Relaxed structures: F-43m AlSb(110) on R-3m RbLaS2(10-14)

4 cells of AlSb(110) on 3 of RbLaS2(10-14), with [1-10] along [20-2-1]; the film is strained by +4.5% and +4.2% in the plane and −2.4% along its normal. The learned potential PET-MAD placed the film on the substrate, for up to three pairs of terminations. DFT then relaxed up to 6 Å on each side of the interface, with the rest of the substrate held and the rest of the film rigid, and the same atoms of each slab alone.

The interface (44 Al, 18 La, 18 Rb, 36 S and 44 Sb atoms), relaxed in r2SCAN+rVV10:
160
Lattice="0 9.0807 0 -12.8858 0 0 0 0 53.76" pbc="T T F"
S -12.884 1.538 6.78
S -8.589 1.538 6.78
S -4.293 1.538 6.78
Rb -10.734 7.984 6.796
Rb -6.439 7.984 6.796
Rb -2.144 7.984 6.796
La -10.739 3.347 7.078
La -6.444 3.347 7.078
La -2.149 3.347 7.078
S -8.59 5.352 7.126
S -4.294 5.352 7.126
S 0.001 5.352 7.126
S -10.739 3.536 9.868
S -6.444 3.536 9.868
S -2.148 3.536 9.868
Rb -8.59 0.945 10.028
Rb -4.295 0.945 10.028
Rb 0.001 0.945 10.028
La -8.592 5.535 9.996
La -4.297 5.535 9.996
La -0.002 5.535 9.996
S -10.741 7.466 10.2
S -6.446 7.466 10.2
S -2.151 7.466 10.2
S -8.591 5.57 12.919
S -4.295 5.57 12.919
S 0 5.57 12.919
Rb -10.738 2.986 13.123
Rb -6.443 2.986 13.123
Rb -2.148 2.986 13.123
La -10.738 7.526 13.123
La -6.443 7.526 13.123
La -2.148 7.526 13.123
S -8.591 0.402 13.328
S -4.295 0.402 13.328
S 0 0.402 13.328
S -10.738 7.601 16.035
S -6.443 7.601 16.035
S -2.148 7.601 16.035
La -8.591 0.477 16.239
La -4.295 0.477 16.239
La 0 0.477 16.239
Rb -8.591 5.017 16.239
Rb -4.295 5.017 16.239
Rb 0 5.017 16.239
S -10.738 2.433 16.444
S -6.443 2.433 16.444
S -2.148 2.433 16.444
S -12.863 0.549 19.137
S -4.326 0.544 19.12
S -8.569 0.53 19.157
La -2.132 2.465 19.325
Rb -6.412 7.042 19.315
Rb -2.103 7.037 19.292
La -10.734 2.479 19.398
La -6.444 2.526 19.359
S -4.304 4.456 19.541
Rb -10.805 7.087 19.505
S -12.854 4.444 19.598
S -8.591 4.532 19.731
S -2.114 2.449 22.146
S -6.418 2.567 22.246
S -10.735 2.552 22.266
Rb -4.294 8.979 22.308
La -4.157 4.446 22.43
La -0.117 4.431 22.434
S -2.113 6.354 22.388
Rb -8.44 9.017 22.422
La -8.568 4.371 22.619
S -10.905 6.373 23.135
Rb -0.179 9.033 23.261
S -6.191 6.304 23.522
Al -10.815 6.44 25.471
Al -4.965 6.456 25.506
Sb -3.277 8.682 25.537
Sb -3.283 4.219 25.578
Sb -9.509 8.797 25.648
Sb -9.483 4.103 25.742
Al -4.449 1.894 26.183
Al -10.814 1.895 26.276
Sb -12.826 6.463 27.459
Al -1.592 4.282 27.647
Al -1.637 8.633 27.639
Sb -0.162 1.913 27.668
Sb -6.465 6.479 27.737
Sb -6.511 1.913 27.816
Al -8.02 8.711 27.825
Al -7.954 4.224 27.877
Al -11.27 1.912 29.817
Sb -3.192 4.207 29.831
Al -11.288 6.457 29.757
Al -4.772 6.46 29.835
Sb -3.191 8.705 29.845
Al -4.735 1.912 29.865
Sb -9.715 4.193 29.89
Sb -9.715 8.717 29.89
Sb -6.447 1.915 31.97
Sb -0.004 1.915 31.97
Al -8.005 4.184 31.969
Al -1.562 4.184 31.969
Sb -6.447 6.455 31.97
Sb -0.004 6.455 31.97
Al -8.005 8.725 31.969
Al -1.562 8.725 31.969
Al -11.227 1.914 34.096
Al -4.784 1.914 34.096
Sb -9.668 4.185 34.097
Sb -3.225 4.185 34.097
Al -11.227 6.455 34.096
Al -4.784 6.455 34.096
Sb -9.668 8.725 34.097
Sb -3.225 8.725 34.097
Sb -6.447 1.915 36.224
Sb -0.004 1.915 36.224
Al -8.005 4.184 36.223
Al -1.562 4.184 36.223
Sb -6.447 6.455 36.224
Sb -0.004 6.455 36.224
Al -8.005 8.725 36.223
Al -1.562 8.725 36.223
Al -11.227 1.914 38.35
Al -4.784 1.914 38.35
Sb -9.668 4.185 38.351
Sb -3.225 4.185 38.351
Al -11.227 6.455 38.35
Al -4.784 6.455 38.35
Sb -9.668 8.725 38.351
Sb -3.225 8.725 38.351
Sb -6.447 1.915 40.478
Sb -0.004 1.915 40.478
Al -8.005 4.184 40.477
Al -1.562 4.184 40.477
Sb -6.447 6.455 40.478
Sb -0.004 6.455 40.478
Al -8.005 8.725 40.477
Al -1.562 8.725 40.477
Al -11.221 1.923 42.606
Al -4.778 1.923 42.606
Sb -9.654 4.194 42.605
Sb -3.211 4.194 42.605
Al -11.221 6.463 42.606
Al -4.778 6.463 42.606
Sb -9.654 8.734 42.605
Sb -3.211 8.734 42.605
Sb -6.5 1.929 44.717
Sb -0.057 1.929 44.717
Sb -6.5 6.47 44.717
Sb -0.057 6.47 44.717
Al -8.041 4.199 44.788
Al -1.598 4.199 44.788
Al -8.041 8.74 44.788
Al -1.598 8.74 44.788
Al -10.786 1.935 46.254
Al -4.343 1.935 46.254
Al -10.786 6.475 46.254
Al -4.343 6.475 46.254
Sb -9.552 4.205 47.002
Sb -3.11 4.205 47.002
Sb -9.552 8.745 47.002
Sb -3.11 8.745 47.002

The strained slab of F-43m AlSb(110) alone (44 Al and 44 Sb atoms), relaxed in r2SCAN+rVV10:
88
Lattice="0 9.0807 0 -12.8858 0 0 0 0 34.56" pbc="T T F"
Sb -9.527 4.201 6.476
Sb -3.084 4.201 6.476
Sb -9.527 8.74 6.476
Sb -3.084 8.74 6.476
Al -10.767 1.93 7.234
Al -4.324 1.93 7.234
Al -10.77 6.47 7.231
Al -4.327 6.47 7.232
Al -8.033 4.195 8.709
Al -1.59 4.196 8.709
Al -8.033 8.737 8.709
Al -1.59 8.737 8.709
Sb -6.484 1.926 8.773
Sb -0.041 1.926 8.773
Sb -6.487 6.466 8.772
Sb -0.043 6.466 8.772
Al -11.216 1.918 10.902
Al -4.772 1.918 10.902
Sb -9.643 4.189 10.891
Sb -3.2 4.189 10.891
Al -11.217 6.458 10.901
Al -4.774 6.458 10.901
Sb -9.643 8.728 10.891
Sb -3.2 8.728 10.891
Sb -12.88 1.907 13.026
Sb -6.437 1.907 13.026
Al -7.995 4.177 13.025
Al -1.553 4.177 13.025
Sb -12.88 6.448 13.026
Sb -6.437 6.448 13.026
Al -7.995 8.718 13.025
Al -1.553 8.718 13.025
Al -11.217 1.907 15.152
Al -4.774 1.907 15.152
Sb -9.658 4.178 15.153
Sb -3.215 4.178 15.153
Al -11.217 6.447 15.152
Al -4.774 6.447 15.152
Sb -9.658 8.718 15.153
Sb -3.215 8.718 15.153
Sb -12.88 1.907 17.28
Sb -6.437 1.907 17.28
Al -7.995 4.177 17.279
Al -1.553 4.177 17.279
Sb -12.88 6.448 17.28
Sb -6.437 6.448 17.28
Al -7.995 8.718 17.279
Al -1.553 8.718 17.279
Al -11.217 1.907 19.407
Al -4.774 1.907 19.407
Sb -9.658 4.178 19.408
Sb -3.215 4.178 19.408
Al -11.217 6.447 19.407
Al -4.774 6.447 19.407
Sb -9.658 8.718 19.408
Sb -3.215 8.718 19.408
Sb -12.88 1.907 21.535
Sb -6.437 1.907 21.535
Al -7.995 4.177 21.534
Al -1.553 4.177 21.534
Sb -12.88 6.448 21.535
Sb -6.437 6.448 21.535
Al -7.995 8.718 21.534
Al -1.553 8.718 21.534
Al -11.211 1.916 23.663
Al -4.768 1.916 23.663
Sb -9.644 4.187 23.661
Sb -3.201 4.187 23.661
Al -11.211 6.456 23.663
Al -4.768 6.456 23.663
Sb -9.644 8.727 23.661
Sb -3.201 8.727 23.661
Sb -6.49 1.922 25.773
Sb -0.047 1.922 25.773
Al -8.031 4.192 25.845
Al -1.588 4.192 25.845
Sb -6.49 6.462 25.773
Sb -0.047 6.462 25.773
Al -8.031 8.733 25.845
Al -1.588 8.733 25.845
Al -10.776 1.928 27.31
Al -4.333 1.928 27.31
Al -10.776 6.468 27.31
Al -4.333 6.468 27.31
Sb -9.543 4.198 28.058
Sb -3.1 4.198 28.058
Sb -9.543 8.738 28.058
Sb -3.1 8.738 28.058
